Relaxed crystal structures

RbTl4Br2Cl3 (Immm), relaxed in HSEsol:
{"group": "Immm", "cell": {"a": 4.588, "b": 6.472, "c": 23.002}, "sites": [["Rb", "2a", 0, 0, 0], ["Tl", "4i", 0, 0, 0.1963], ["Tl", "4i", 0, 0, 0.4029], ["Br", "4j", 0.5, 0, 0.3009], ["Cl", "2d", 0.5, 0, 0.5], ["Cl", "4j", 0.5, 0, 0.1]]}

In2BrCl (Amm2), relaxed in HSEsol:
{"group": "Amm2", "cell": {"a": 4.478, "b": 4.398, "c": 12.07}, "sites": [["In", "2a", 0, 0, 0.392], ["Br", "2a", 0, 0, 0.1458], ["In", "2b", 0.5, 0, 0.6094], ["Cl", "2b", 0.5, 0, 0.8404]]}

CsSnBrCl2 (P4/mmm), relaxed in HSEsol:
{"group": "P4/mmm", "cell": {"a": 5.519, "c": 5.814}, "sites": [["Cs", "1d", 0.5, 0.5, 0.5], ["Sn", "1a", 0, 0, 0], ["Br", "1b", 0, 0, 0.5], ["Cl", "2f", 0, 0.5, 0]]}

CsAuBrCl2 (I4/mmm), relaxed in HSEsol:
{"group": "I4/mmm", "cell": {"a": 7.494, "c": 11.279}, "sites": [["Cs", "4d", 0, 0.5, 0.25], ["Au", "2a", 0, 0, 0], ["Au", "2b", 0, 0, 0.5], ["Cl", "8h", 0.2168, 0.2168, 0], ["Br", "4e", 0, 0, 0.287]]}

CsAgBrCl2 (I4/mmm), relaxed in HSEsol:
{"group": "I4/mmm", "cell": {"a": 7.242, "c": 11.234}, "sites": [["Cs", "4d", 0, 0.5, 0.25], ["Ag", "2a", 0, 0, 0], ["Ag", "2b", 0, 0, 0.5], ["Cl", "8h", 0.2285, 0.2285, 0], ["Br", "4e", 0, 0, 0.2771]]}

Cs2Ag2BrCl5 (I4mm), relaxed in HSEsol:
{"group": "I4mm", "cell": {"a": 7.204, "c": 11.03}, "sites": [["Cs", "4b", 0, 0.5, 0.25], ["Ag", "2a", 0, 0, -0.0001], ["Ag", "2a", 0, 0, 0.5086], ["Cl", "8c", 0.2295, 0.2295, 0.0004], ["Br", "2a", 0, 0, 0.2816], ["Cl", "2a", 0, 0, 0.7255]]}

CsAgCl3 (I4/mmm), no spin, relaxed in HSEsol:
{"group": "I4/mmm", "cell": {"a": 7.17, "c": 10.792}, "sites": [["Cs", "4d", 0, 0.5, 0.25], ["Ag", "2a", 0, 0, 0], ["Ag", "2b", 0, 0, 0.5], ["Cl", "8h", 0.2308, 0.2308, 0], ["Cl", "4e", 0, 0, 0.2792]]}

Y2BrCl2 (C2/m), relaxed in HSEsol:
{"group": "C2/m", "cell": {"a": 15.504, "b": 3.832, "c": 10.081, "beta": 118.61}, "sites": [["Y", "4i", 0.0867, 0, 0.9513], ["Y", "4i", 0.1372, 0.5, 0.2922], ["Cl", "4i", 0.2236, 0.5, 0.1142], ["Br", "4i", 0.9514, 0.5, 0.281], ["Cl", "4i", 0.1641, 0, 0.5103]]}

ZrBrCl (P21/m), relaxed in HSEsol:
{"group": "P2_1/m", "cell": {"a": 6.294, "b": 3.356, "c": 7.186, "beta": 92.75}, "sites": [["Zr", "2e", 0.1954, 0.25, 0.0062], ["Cl", "2e", 0.0927, 0.75, 0.2608], ["Br", "2e", 0.5863, 0.25, 0.2197]]}

RbAgBrCl2 (I4/m), relaxed in HSEsol:
{"group": "I4/m", "cell": {"a": 7.153, "c": 10.71}, "sites": [["Rb", "4d", 0, 0.5, 0.25], ["Ag", "2a", 0, 0, 0], ["Ag", "2b", 0, 0, 0.5], ["Cl", "8h", 0.2353, 0.2462, 0], ["Br", "4e", 0, 0, 0.2659]]}

HfBrCl (P21/m), relaxed in HSEsol:
{"group": "P2_1/m", "cell": {"a": 6.236, "b": 3.304, "c": 7.316, "beta": 93.22}, "sites": [["Hf", "2e", 0.1935, 0.25, 0.007], ["Cl", "2e", 0.0955, 0.75, 0.2604], ["Br", "2e", 0.5863, 0.25, 0.2145]]}

La2BrCl2 (C2/m), relaxed in HSEsol:
{"group": "C2/m", "cell": {"a": 16.319, "b": 4.166, "c": 11.125, "beta": 119.91}, "sites": [["La", "4i", 0.0903, 0, 0.9499], ["La", "4i", 0.1436, 0.5, 0.2964], ["Br", "4i", 0.2407, 0.5, 0.1299], ["Cl", "4i", 0.9581, 0.5, 0.2524], ["Cl", "4i", 0.1588, 0, 0.4945]]}

Sc2BrCl2 (C2/m), relaxed in r2SCAN:
{"group": "C2/m", "cell": {"a": 16.723, "b": 3.583, "c": 10.638, "beta": 125.39}, "sites": [["Sc", "4i", 0.0727, 0, 0.964], ["Sc", "4i", 0.1352, 0.5, 0.2858], ["Br", "4i", 0.2225, 0.5, 0.1356], ["Cl", "4i", 0.9665, 0.5, 0.2395], ["Cl", "4i", 0.165, 0, 0.4879]]}

La4I2BrCl3 (Cm), relaxed in HSEsol:
{"group": "Cm", "cell": {"a": 17.364, "b": 4.229, "c": 11.716, "beta": 122.86}, "sites": [["La", "2a", 0.086, 0, 0.953], ["La", "2a", 0.9154, 0, 0.0447], ["La", "2a", 0.1486, 0.5, 0.2973], ["La", "2a", 0.8572, 0.5, 0.7043], ["I", "2a", 0.2511, 0.5, 0.1414], ["I", "2a", 0.7497, 0.5, 0.8541], ["Br", "2a", 0.9666, 0.5, 0.2593], ["Cl", "2a", 0.0356, 0.5, 0.7581], ["Cl", "2a", 0.1669, 0, 0.4849], ["Cl", "2a", 0.8407, 0, 0.5168]]}

LaYBrCl2 (C2/m), relaxed in r2SCAN:
{"group": "C2/m", "cell": {"a": 16.301, "b": 4.046, "c": 10.805, "beta": 120.08}, "sites": [["La", "4i", 0.0873, 0, 0.9479], ["Y", "4i", 0.1424, 0.5, 0.2985], ["Br", "4i", 0.2419, 0.5, 0.1392], ["Cl", "4i", 0.9696, 0.5, 0.2731], ["Cl", "4i", 0.1649, 0, 0.4962]]}

La2BrCl2 (C2/m), relaxed in HSEsol:
{"group": "C2/m", "cell": {"a": 15.664, "b": 4.166, "c": 10.811, "beta": 116.85}, "sites": [["La", "4i", 0.0948, 0, 0.9474], ["La", "4i", 0.1393, 0.5, 0.2919], ["Cl", "4i", 0.2293, 0.5, 0.1147], ["Cl", "4i", 0.948, 0.5, 0.2535], ["Br", "4i", 0.1484, 0, 0.5092]]}

La2BrCl2 (R3m), relaxed in HSEsol:
{"group": "R3m", "cell": {"a": 3.791, "c": 34.211}, "sites": [["La", "3a", 0, 0, 0.065], ["La", "3a", 0, 0, 0.9366], ["Br", "3a", 0, 0, 0.3341], ["Cl", "3a", 0, 0, 0.7853], ["Cl", "3a", 0, 0, 0.5497]]}
